Relaxed structures from a DFT study of interstitial H near the interface of GeO2 on Ge(001)

They can include metastable forms and reference structures, such as a clean host or a free molecule. Learned potentials proposed many of the starting structures, and made any amorphous part.

A periodic cell (Ge124H7O63, charge +1), relaxed in r2SCAN:
194
Lattice="11.3532 0 0 0 11.3532 0 0.4811 -0.3806 28.5721" pbc="T T T"
H 4.303 9.245 0.05
O 4.933 4.874 0.094
O 5.973 0.232 0.566
O 3.119 2.825 0.822
O 8.545 8.275 0.752
H 11.091 5.417 1.003
Ge 7.216 1.296 1.282
Ge 2.018 7.41 1.306
Ge 9.755 9.482 1.292
Ge 1.912 1.67 1.456
Ge 4.249 4.031 1.493
Ge 10.121 4.354 1.511
Ge 7.379 7.146 1.532
Ge 3.818 9.171 1.481
Ge 0.159 8.374 2.641
Ge 2.991 11.176 2.695
Ge 8.618 11.189 2.665
Ge 5.874 2.738 2.766
Ge 0.129 2.77 2.765
Ge 2.926 5.62 2.765
Ge 5.702 8.36 2.828
Ge 8.644 5.611 2.946
Ge 4.441 1.248 4.136
Ge 10.052 1.267 4.106
Ge 1.477 9.863 4.139
Ge 1.51 4.204 4.2
Ge 10.137 7.032 4.223
Ge 7.158 9.857 4.151
Ge 7.209 4.147 4.256
Ge 4.379 6.911 4.269
Ge 2.98 2.719 5.526
Ge 8.66 2.697 5.582
Ge 2.926 8.417 5.568
Ge 8.632 8.451 5.558
Ge 11.437 11.245 5.594
Ge 5.813 11.252 5.637
Ge 5.782 5.523 5.686
Ge 0.135 5.591 5.664
Ge 1.536 1.326 6.969
Ge 7.238 1.314 7.041
Ge 10.052 4.139 7.021
Ge 7.23 7.01 6.998
Ge 4.359 9.823 7.005
Ge 10.022 9.84 7.038
Ge 4.356 4.101 7.055
Ge 1.553 7.007 7.055
Ge 2.941 -0.095 8.4
Ge 11.487 2.732 8.425
Ge 8.627 5.578 8.414
Ge 5.794 8.409 8.422
Ge 11.456 8.412 8.445
Ge 8.629 -0.096 8.479
Ge 5.803 2.713 8.459
Ge 2.959 5.564 8.464
Ge 4.349 1.304 9.849
Ge 7.217 4.176 9.846
Ge 1.542 9.837 9.837
Ge 10.077 1.325 9.872
Ge 1.529 4.141 9.878
Ge 4.393 6.994 9.869
Ge 10.033 6.979 9.861
Ge 7.189 9.828 9.875
Ge 5.73 -0.119 11.274
Ge 11.499 -0.114 11.272
Ge 2.959 2.723 11.298
Ge 8.66 2.785 11.254
Ge 5.793 5.562 11.287
Ge 11.455 5.564 11.28
Ge 2.967 8.436 11.268
Ge 8.617 8.404 11.284
Ge 7.157 1.378 12.576
Ge 1.568 1.264 12.726
Ge 4.355 4.172 12.724
Ge 10.072 4.157 12.747
Ge 1.536 7.005 12.655
Ge 7.193 6.983 12.709
Ge 10.074 9.825 12.675
Ge 4.33 9.847 12.77
Ge 8.588 -0.033 13.917
Ge 5.782 2.728 14.1
Ge 11.527 2.683 14.119
Ge 2.908 5.602 14.12
Ge 8.64 5.612 14.134
Ge 5.745 8.386 14.136
Ge 11.518 8.405 14.123
Ge 2.928 -0.112 14.285
Ge 10.002 1.257 15.42
Ge 7.243 9.88 15.351
Ge 7.213 4.157 15.487
Ge 4.442 1.317 15.633
Ge 1.576 4.117 15.552
Ge 10.128 6.972 15.559
Ge 4.24 7.061 15.613
Ge 1.482 9.77 15.743
Ge 9.094 8.931 16.603
Ge 8.849 2.912 16.79
Ge 5.637 5.473 16.794
Ge 10.842 10.79 16.798
Ge 5.963 -0.131 16.884
Ge 11.283 5.279 16.912
Ge 3.325 3.078 16.982
O 9.932 4.202 17.287
Ge 2.924 8.412 17.285
O 4.534 4.282 17.499
H 6.861 0.684 17.814
O 6.517 6.311 18.157
O 8.317 2.251 18.349
H 0.488 5.629 18.273
O 8.343 8.601 18.333
O 10.885 0.223 18.41
Ge 4.628 9.83 18.355
O 2.673 2.557 18.543
O 2.176 7.381 18.611
Ge 6.892 7.647 19.142
O 10.77 7.487 19.394
O 3.932 11.059 19.396
O 5.604 8.758 19.499
O 1.194 9.7 19.634
Ge 1.079 7.969 19.847
Ge 8.437 3.054 19.896
O 7.118 4.213 19.917
Ge 9.376 8.401 19.865
Ge 11.249 10.833 19.937
O 10.049 3.695 20.038
Ge 2.927 3.103 20.189
O 4.221 4.27 20.305
O 8.002 7.532 20.528
O 9.819 9.936 20.516
O 1.481 3.918 20.711
Ge 4.1 0.249 21.04
O 0.424 0.677 21.042
Ge 5.789 4.473 21.05
O 3.171 1.699 21.197
O 8.199 1.862 21.157
Ge 11.209 3.843 21.333
O 5.796 0.504 21.403
H 5.348 8.406 21.432
O 1.3 7.59 21.529
O 5.913 6.113 21.599
O 10.909 5.412 21.991
Ge 6.761 1.766 22.145
O 3.515 10.315 22.06
O 5.971 3.305 22.331
O 5.536 8.446 22.389
O 10.867 2.711 22.61
Ge 11.402 1.057 22.718
Ge 0.402 6.7 22.785
O 10.195 -0.059 23.247
Ge 6.061 6.742 23.309
Ge 4.391 9.504 23.34
O 10.353 7.524 23.477
O 7.733 6.146 23.58
O 3.472 2.932 23.704
O 1.44 0.961 23.762
O 7.204 1.371 23.766
O 4.51 5.963 23.852
O 1.617 6.253 23.951
H 3.906 3.714 24.07
O 3.205 8.556 24.155
O 5.135 10.729 24.305
Ge 9.188 6.624 24.488
Ge 3.162 6.845 24.568
O 8.035 10.237 24.63
Ge 6.706 0.012 24.72
Ge 2.182 2.275 24.663
O 6.014 7.977 24.67
O 1.005 3.526 24.916
Ge 9.638 10.965 24.889
O 10.127 5.247 25.028
O 10.585 9.656 25.517
H 9.608 0.853 25.757
O 8.623 7.56 25.864
Ge 11.237 4.298 25.988
O 2.874 1.559 26.093
Ge 6.913 7.851 26.164
O 6.516 0.621 26.343
O 3.102 6.625 26.299
O 1.741 10.209 26.496
O 10.335 3.007 26.768
Ge 11.587 9.421 26.906
O 6.269 6.448 26.983
O 0.513 7.71 26.971
Ge 2.643 0.196 27.136
O 0.842 5.074 27.24
O 6.598 9.256 27.15
Ge 1.762 6.571 27.463
Ge 5.923 10.835 27.524
O 8.055 4.321 27.621
O 4.183 10.876 27.602
Ge 9.304 3.212 28.188
Ge 6.865 5.438 28.291
O 10.806 9.928 28.394
O 1.701 0.683 28.524
O 8.565 1.63 28.483

A periodic cell (Ge124H7O63, charge +1), relaxed in r2SCAN:
194
Lattice="11.3532 0 0 0 11.3532 0 0.4811 -0.3806 28.5721" pbc="T T T"
O 5.021 4.778 0.094
H 4.306 9.328 0.062
O 5.777 0.568 0.553
O 3.164 2.8 0.812
O 8.589 8.21 0.77
H 11.153 5.406 1.008
Ge 7.21 1.354 1.306
Ge 2.024 7.438 1.296
Ge 9.759 9.455 1.334
Ge 1.987 1.624 1.461
Ge 4.278 4.005 1.509
Ge 10.194 4.343 1.538
Ge 3.857 9.172 1.501
Ge 7.457 7.1 1.651
Ge 2.944 5.619 2.739
Ge 0.191 8.386 2.676
Ge 3.056 11.169 2.743
Ge 8.595 11.176 2.653
Ge 0.185 2.727 2.757
Ge 5.913 2.772 2.831
Ge 5.738 8.344 2.85
Ge 8.743 5.582 3.023
Ge 10.069 1.248 4.091
Ge 4.5 1.245 4.177
Ge 1.555 4.183 4.193
Ge 7.185 9.845 4.177
Ge 1.52 9.866 4.168
Ge 7.261 4.154 4.314
Ge 4.395 6.896 4.27
Ge 10.215 7.028 4.275
Ge 3.026 2.718 5.54
Ge 8.71 2.679 5.604
Ge 2.965 8.408 5.587
Ge 8.678 8.446 5.575
Ge 0.109 11.247 5.6
Ge 5.814 5.535 5.708
Ge 0.205 5.567 5.689
Ge 5.861 11.242 5.672
Ge 1.571 1.327 6.972
Ge 10.104 4.127 7.036
Ge 7.27 7.017 7.013
Ge 4.402 9.811 7.024
Ge 7.291 1.301 7.066
Ge 4.399 4.096 7.071
Ge 1.608 6.993 7.079
Ge 10.066 9.836 7.052
Ge 2.979 -0.098 8.399
Ge 0.185 2.726 8.445
Ge 8.672 5.575 8.412
Ge 5.843 8.41 8.447
Ge 8.682 -0.106 8.502
Ge 5.851 2.706 8.467
Ge 3.013 5.557 8.489
Ge 0.147 8.403 8.452
Ge 7.266 4.173 9.842
Ge 1.59 9.831 9.834
Ge 4.394 1.295 9.85
Ge 10.13 1.315 9.887
Ge 1.579 4.136 9.899
Ge 4.451 6.984 9.885
Ge 10.074 6.975 9.864
Ge 7.24 9.826 9.9
Ge 8.707 2.787 11.247
Ge 0.201 -0.129 11.278
Ge 5.776 -0.116 11.286
Ge 3.02 2.716 11.308
Ge 5.853 5.549 11.296
Ge 11.495 5.565 11.284
Ge 3.02 8.437 11.261
Ge 8.665 8.393 11.301
Ge 7.204 1.396 12.574
Ge 1.587 7.011 12.638
Ge 1.627 1.255 12.721
Ge 4.426 4.157 12.738
Ge 10.104 4.16 12.745
Ge 7.237 6.971 12.726
Ge 10.131 9.811 12.684
Ge 4.383 9.835 12.771
Ge 8.628 -0.031 13.886
Ge 5.859 2.73 14.144
Ge 11.57 2.684 14.084
Ge 2.966 5.609 14.083
Ge 5.785 8.371 14.146
Ge 11.584 8.388 14.13
Ge 8.681 5.606 14.159
Ge 2.994 -0.114 14.278
Ge 7.32 9.861 15.311
Ge 10.062 1.251 15.375
Ge 1.627 4.123 15.486
Ge 4.527 1.274 15.647
Ge 7.266 4.176 15.571
Ge 4.275 7.026 15.618
Ge 10.181 6.962 15.565
Ge 1.556 9.779 15.732
Ge 9.169 8.944 16.573
Ge 10.885 10.768 16.725
Ge 8.955 2.893 16.788
Ge 6.039 -0.21 16.889
Ge 3.343 3.05 16.905
Ge 11.359 5.265 16.891
Ge 5.641 5.468 16.883
Ge 2.958 8.405 17.283
O 10.122 4.082 17.352
O 4.491 4.266 17.539
H 6.924 0.628 17.809
H 0.605 5.649 18.224
O 6.39 6.45 18.183
O 8.42 8.839 18.198
O 8.455 2.174 18.345
O 10.771 0.153 18.361
O 2.528 2.475 18.379
Ge 4.711 9.745 18.372
O 2.124 7.434 18.603
O 3.977 -0.23 19.235
O 10.694 7.491 19.366
O 6.692 3.911 19.554
O 5.52 8.785 19.647
Ge 6.362 7.255 19.735
Ge 9.211 8.397 19.683
O 1.117 9.746 19.68
Ge 8.214 3.051 19.819
Ge 0.98 8.006 19.805
Ge 11.077 10.783 19.906
Ge 2.591 2.996 20.036
O 9.573 4.061 20.216
O 3.794 4.231 20.305
O 1.082 3.768 20.427
O 7.955 7.492 20.475
O 9.732 9.838 20.561
Ge 5.465 4.466 20.693
Ge 3.946 0.253 20.891
O 5.625 6.186 20.933
O 11.523 0.719 20.966
O 2.869 1.608 21.067
O 7.992 1.942 21.162
Ge 10.938 3.933 21.292
O 5.562 0.677 21.435
O 1.265 7.616 21.492
O 3.457 10.241 21.866
Ge 6.512 1.981 22.086
O 10.885 5.456 22.098
O 5.825 3.581 22.171
Ge 11.304 1.142 22.631
O 10.705 2.769 22.575
O 5.723 8.494 22.618
Ge 0.437 6.754 22.78
Ge 4.368 9.507 23.145
O 10.104 0.055 23.29
H 8.04 10.095 23.495
O 3.457 2.833 23.635
O 10.462 7.582 23.635
O 1.319 0.997 23.705
O 6.932 1.593 23.741
O 7.716 6.464 23.691
Ge 6.125 7.214 23.793
O 1.711 6.25 23.877
H 3.911 3.616 23.971
O 4.683 6.188 23.968
O 3.206 8.636 24.1
O 4.937 10.844 24.156
O 7.932 10.444 24.398
Ge 6.42 0.202 24.613
Ge 2.137 2.258 24.614
Ge 9.258 6.709 24.605
Ge 3.175 6.947 24.558
Ge 9.614 -0.149 24.94
O 1.012 3.557 24.885
O 10.037 5.215 25.071
O 6.107 8.289 25.194
O 10.392 9.858 25.648
H 9.284 1.054 25.782
O 2.837 1.541 26.045
Ge 11.239 4.307 25.977
O 8.77 7.627 26.029
O 6.604 0.544 26.286
O 3.087 6.711 26.285
O 1.658 10.26 26.395
Ge 7.126 7.956 26.568
O 10.388 2.987 26.774
O 0.476 7.76 26.832
Ge 11.542 9.47 26.913
Ge 2.689 0.141 27.064
O 0.829 5.135 27.201
O 6.4 6.536 27.244
O 4.253 10.723 27.289
Ge 1.727 6.648 27.43
O 6.977 9.403 27.542
O 8.139 4.329 27.645
Ge 5.972 10.856 27.564
Ge 9.375 3.205 28.218
Ge 6.958 5.369 28.445
O 1.845 0.558 28.526
O 8.611 1.629 28.499
O 10.852 9.912 28.451

A periodic cell (Ge124H7O63, charge +1), relaxed in r2SCAN:
194
Lattice="11.3532 0 0 0 11.3532 0 0.4811 -0.3806 28.5721" pbc="T T T"
O 4.978 4.858 0.098
H 4.335 9.295 0.058
O 5.806 0.482 0.619
O 3.166 2.816 0.818
O 8.577 8.247 0.759
H 11.13 5.41 0.994
Ge 7.209 1.356 1.32
Ge 2.033 7.434 1.296
Ge 9.773 9.471 1.309
Ge 1.962 1.663 1.467
Ge 4.277 4.031 1.505
Ge 10.167 4.35 1.524
Ge 3.857 9.179 1.49
Ge 7.439 7.134 1.621
Ge 0.188 8.386 2.664
Ge 3.042 11.179 2.717
Ge 8.617 11.189 2.651
Ge 0.171 2.758 2.772
Ge 5.909 2.783 2.825
Ge 2.944 5.626 2.754
Ge 5.733 8.362 2.853
Ge 8.72 5.6 2.998
Ge 10.076 1.256 4.1
Ge 4.488 1.251 4.162
Ge 1.549 4.198 4.206
Ge 1.523 9.867 4.157
Ge 7.194 9.857 4.171
Ge 7.26 4.162 4.307
Ge 4.403 6.904 4.275
Ge 10.203 7.031 4.262
Ge 3.021 2.717 5.54
Ge 8.709 2.685 5.603
Ge 2.967 8.412 5.586
Ge 8.677 8.449 5.573
Ge 0.116 11.244 5.6
Ge 5.817 5.535 5.71
Ge 0.194 5.579 5.692
Ge 5.858 11.249 5.662
Ge 1.577 1.319 6.977
Ge 10.106 4.124 7.04
Ge 7.276 7.012 7.015
Ge 4.409 9.81 7.024
Ge 7.292 1.301 7.064
Ge 4.401 4.092 7.07
Ge 1.609 6.995 7.079
Ge 10.071 9.833 7.051
Ge 2.985 -0.106 8.406
Ge 0.188 2.717 8.449
Ge 8.675 5.568 8.419
Ge 5.849 8.402 8.45
Ge 8.684 -0.111 8.5
Ge 5.853 2.701 8.47
Ge 3.014 5.551 8.487
Ge 0.152 8.4 8.457
Ge 7.272 4.161 9.85
Ge 1.597 9.82 9.844
Ge 4.404 1.283 9.856
Ge 10.136 1.302 9.893
Ge 1.588 4.123 9.901
Ge 4.457 6.97 9.89
Ge 10.083 6.964 9.869
Ge 7.251 9.814 9.902
Ge 0.206 -0.144 11.292
Ge 5.786 -0.133 11.29
Ge 3.028 2.7 11.314
Ge 8.713 2.771 11.255
Ge 5.859 5.532 11.308
Ge 11.504 5.55 11.287
Ge 3.028 8.42 11.269
Ge 8.678 8.38 11.307
Ge 7.216 1.37 12.583
Ge 1.597 6.99 12.646
Ge 1.641 1.235 12.732
Ge 10.117 4.14 12.749
Ge 7.251 6.955 12.73
Ge 10.143 9.791 12.705
Ge 4.435 4.129 12.753
Ge 4.396 9.816 12.778
Ge 8.634 -0.054 13.909
Ge 11.581 2.662 14.092
Ge 2.973 5.583 14.092
Ge 5.867 2.686 14.159
Ge 8.698 5.588 14.161
Ge 0.252 8.364 14.15
Ge 5.803 8.354 14.153
Ge 3.01 -0.141 14.292
Ge 7.328 9.837 15.342
Ge 10.085 1.218 15.388
Ge 1.64 4.094 15.499
Ge 7.294 4.132 15.557
Ge 10.197 6.935 15.58
Ge 4.297 7 15.615
Ge 4.543 1.223 15.685
Ge 1.59 9.75 15.76
Ge 9.185 8.916 16.589
Ge 10.913 10.74 16.749
Ge 8.972 2.858 16.795
Ge 5.656 5.414 16.847
Ge 3.357 3.014 16.918
Ge 11.371 5.233 16.906
Ge 6.057 11.089 16.962
Ge 3.01 8.365 17.312
O 10.127 4.055 17.36
O 4.515 4.231 17.536
H 6.95 0.593 17.857
O 6.407 6.432 18.139
H 0.619 5.602 18.242
O 8.42 8.787 18.212
O 8.44 2.148 18.343
O 10.821 0.144 18.377
O 2.577 2.451 18.415
Ge 4.752 9.674 18.491
O 2.162 7.374 18.603
O 10.727 7.455 19.33
O 3.982 11.015 19.364
O 6.724 3.921 19.583
Ge 6.467 7.141 19.709
Ge 9.263 8.373 19.679
O 1.158 9.7 19.652
Ge 8.227 3.015 19.829
Ge 1.008 7.964 19.786
O 5.54 8.656 19.81
Ge 11.136 10.76 19.917
Ge 2.624 3.016 20.058
O 9.604 4.009 20.196
O 3.83 4.261 20.312
O 1.11 3.773 20.437
O 8.03 7.429 20.474
O 9.784 9.807 20.542
Ge 5.498 4.418 20.747
Ge 3.959 0.268 20.981
O 11.61 0.663 20.995
O 5.736 6.147 20.991
O 2.925 1.648 21.104
O 8.001 1.899 21.159
Ge 10.952 3.879 21.296
O 5.591 0.624 21.503
O 1.277 7.568 21.472
H 5.483 8.533 21.578
O 3.42 10.31 22.018
O 10.877 5.405 22.097
Ge 6.565 1.92 22.151
O 5.841 3.516 22.204
O 10.683 2.706 22.551
O 5.573 8.543 22.571
Ge 11.272 1.07 22.659
Ge 0.406 6.73 22.749
O 10.085 -0.036 23.249
Ge 4.278 9.653 23.365
O 10.413 7.577 23.542
O 3.383 2.899 23.632
O 7.687 6.41 23.57
O 1.314 0.998 23.713
Ge 6.089 7.089 23.691
O 6.971 1.6 23.803
O 4.599 6.161 23.799
O 1.663 6.268 23.881
H 3.967 3.521 24.081
O 3.182 8.633 24.209
O 5.012 10.876 24.322
Ge 9.219 6.733 24.535
Ge 2.082 2.287 24.619
Ge 3.142 6.91 24.553
O 7.906 10.406 24.62
Ge 6.584 0.186 24.731
Ge 9.539 -0.283 24.9
O 0.933 3.575 24.853
O 5.986 8.209 25.028
O 9.996 5.262 25.062
O 10.431 9.744 25.575
H 9.537 0.977 25.74
O 8.661 7.65 25.921
Ge 11.188 4.332 25.966
O 2.798 1.62 26.066
O 3.121 6.591 26.262
O 6.434 0.742 26.374
Ge 7.021 8.008 26.439
O 1.647 10.336 26.39
O 10.334 3.025 26.767
O 0.576 7.773 26.791
Ge 11.556 9.471 26.862
Ge 2.626 0.231 27.098
O 0.798 5.139 27.191
O 6.353 6.58 27.171
Ge 1.753 6.617 27.422
O 6.82 9.449 27.387
O 4.159 10.811 27.457
O 8.094 4.364 27.639
Ge 5.897 10.952 27.579
Ge 9.324 3.228 28.207
Ge 6.919 5.438 28.4
O 10.87 9.891 28.416
O 1.747 0.673 28.535
O 8.563 1.655 28.5

A periodic cell (Ge124H7O63, charge -1), relaxed in r2SCAN:
194
Lattice="11.3532 0 0 0 11.3532 0 0.4811 -0.3806 28.5721" pbc="T T T"
O 4.993 4.781 0.105
H 4.334 9.287 0.053
O 5.912 0.266 0.418
O 3.134 2.766 0.827
O 8.574 8.217 0.768
H 11.129 5.363 0.99
Ge 7.182 1.248 1.196
Ge 2.019 7.412 1.243
Ge 9.764 9.435 1.336
Ge 1.943 1.596 1.464
Ge 4.258 3.979 1.501
Ge 10.149 4.31 1.506
Ge 7.405 7.087 1.549
Ge 3.842 9.148 1.476
Ge 8.574 11.148 2.644
Ge 2.913 5.594 2.724
Ge 0.177 8.326 2.659
Ge 3.014 11.124 2.731
Ge 0.141 2.706 2.755
Ge 5.883 2.674 2.762
Ge 5.711 8.304 2.831
Ge 8.674 5.555 2.961
Ge 10.037 1.213 4.095
Ge 4.46 1.195 4.163
Ge 1.52 4.154 4.188
Ge 10.161 6.976 4.246
Ge 1.489 9.809 4.163
Ge 7.157 9.804 4.164
Ge 7.222 4.085 4.259
Ge 4.371 6.856 4.263
Ge 2.984 2.669 5.536
Ge 8.664 2.636 5.6
Ge 2.932 8.357 5.592
Ge 8.64 8.396 5.572
Ge 11.427 11.193 5.6
Ge 0.148 5.523 5.684
Ge 5.78 5.463 5.688
Ge 5.818 11.19 5.668
Ge 1.53 1.273 6.984
Ge 10.055 4.078 7.046
Ge 7.23 6.953 7.014
Ge 4.361 9.761 7.038
Ge 7.244 1.252 7.07
Ge 4.359 4.039 7.075
Ge 1.56 6.942 7.082
Ge 10.026 9.784 7.061
Ge 8.624 5.518 8.442
Ge 2.935 11.201 8.427
Ge 5.802 2.648 8.491
Ge 11.482 2.668 8.462
Ge 2.962 5.495 8.495
Ge 5.796 8.346 8.46
Ge 11.456 8.348 8.472
Ge 8.63 11.191 8.513
Ge 4.349 1.234 9.893
Ge 10.062 1.265 9.914
Ge 1.527 4.076 9.92
Ge 7.207 4.118 9.882
Ge 4.4 6.915 9.905
Ge 10.033 6.917 9.898
Ge 1.542 9.772 9.869
Ge 7.192 9.764 9.924
Ge 2.966 2.665 11.344
Ge 8.634 2.726 11.302
Ge 11.451 5.5 11.329
Ge 8.606 8.322 11.337
Ge 2.969 8.353 11.294
Ge 5.733 11.167 11.337
Ge 11.485 11.169 11.302
Ge 5.792 5.492 11.351
Ge 1.562 1.195 12.741
Ge 7.123 1.348 12.66
Ge 1.55 6.932 12.707
Ge 10.063 9.752 12.715
Ge 4.358 4.102 12.804
Ge 10.036 4.11 12.795
Ge 7.196 6.899 12.797
Ge 4.352 9.722 12.809
Ge 8.566 -0.099 13.945
Ge 11.507 2.632 14.116
Ge 5.76 2.69 14.247
Ge 2.939 5.559 14.205
Ge 11.507 8.316 14.153
Ge 2.918 11.121 14.247
Ge 8.615 5.528 14.262
Ge 5.751 8.279 14.254
Ge 10.001 1.205 15.411
Ge 7.264 9.82 15.414
Ge 4.363 1.16 15.643
Ge 1.53 4.066 15.554
Ge 10.115 6.946 15.646
Ge 7.149 4.15 15.704
Ge 1.503 9.688 15.72
Ge 4.289 6.926 15.8
Ge 9.14 8.952 16.698
Ge 8.831 2.797 16.832
Ge 10.913 10.765 16.756
Ge 5.909 11.125 16.922
Ge 3.151 2.861 16.963
Ge 11.257 5.209 16.963
Ge 5.531 5.318 17.217
O 4.612 3.792 17.27
O 9.916 4.11 17.274
Ge 2.905 8.366 17.324
H 6.767 0.689 17.795
O 11.121 0.234 18.338
H 0.448 5.487 18.345
O 8.406 8.806 18.321
O 8.473 2.051 18.403
O 2.02 7.282 18.506
Ge 4.537 9.837 18.461
O 2.412 2.608 18.553
O 5.737 5.954 18.812
O 3.881 -0.092 19.316
O 10.639 7.459 19.45
O 5.315 8.726 19.599
O 1.256 9.594 19.589
O 7.36 4.274 19.652
Ge 0.976 7.879 19.792
Ge 9.283 8.52 19.806
Ge 8.518 3.013 19.881
Ge 11.382 10.814 19.874
O 10.172 3.563 20.032
O 4.119 4.418 20.033
Ge 2.877 3.246 20.132
Ge 5.824 4.901 20.389
O 9.932 10.018 20.457
O 1.497 4.071 20.823
O 8.018 7.934 20.845
Ge 6.555 8.941 20.813
H 7.036 10.376 20.835
Ge 4.032 0.432 20.974
O 0.662 0.601 21.001
O 3.124 1.883 21.209
O 8.14 1.989 21.25
O 5.696 0.774 21.382
Ge 11.227 3.803 21.384
O 5.948 6.323 21.452
O 1.248 7.475 21.468
O 5.884 3.716 21.841
Ge 6.571 2.165 22.038
O 3.554 10.422 21.959
O 10.815 5.305 22.151
O 5.719 8.592 22.381
O 10.957 2.583 22.603
Ge 11.645 0.985 22.669
Ge 11.707 6.666 22.759
Ge 6.046 6.672 23.196
Ge 4.458 9.587 23.199
O 10.553 -0.226 23.255
O 7.707 6.053 23.544
O 10.34 7.505 23.51
O 1.684 1.019 23.719
O 6.812 1.806 23.737
O 4.434 5.951 23.689
H 3.829 3.932 23.779
O 3.752 2.981 23.953
O 1.587 6.32 23.95
O 3.257 8.605 23.965
O 8.01 10.605 24.27
O 5.134 10.768 24.278
Ge 9.149 6.56 24.436
Ge 3.174 6.918 24.447
Ge 6.626 0.291 24.549
Ge 2.306 2.36 24.669
O 5.937 7.814 24.66
Ge 9.634 -0.23 24.753
O 1.064 3.573 24.852
O 10.067 5.191 25.054
H 9.648 1.114 25.456
O 8.573 7.502 25.807
O 10.209 9.81 25.751
Ge 11.28 4.314 25.939
Ge 6.869 7.781 26.12
O 2.822 1.652 26.181
O 3.115 6.773 26.204
O 6.527 0.672 26.259
O 1.548 10.367 26.336
O 10.439 3.007 26.78
O 0.49 7.801 26.849
Ge 11.475 9.503 26.883
O 6.627 9.257 27.035
Ge 2.618 0.181 27.065
O 6.251 6.445 27.071
O 0.87 5.155 27.166
Ge 1.758 6.677 27.342
O 4.155 10.752 27.37
Ge 5.907 10.822 27.356
O 8.101 4.3 27.599
Ge 9.352 3.189 28.162
Ge 6.899 5.386 28.304
O 8.61 1.604 28.458
O 10.896 9.899 28.494
O 1.77 0.54 28.552
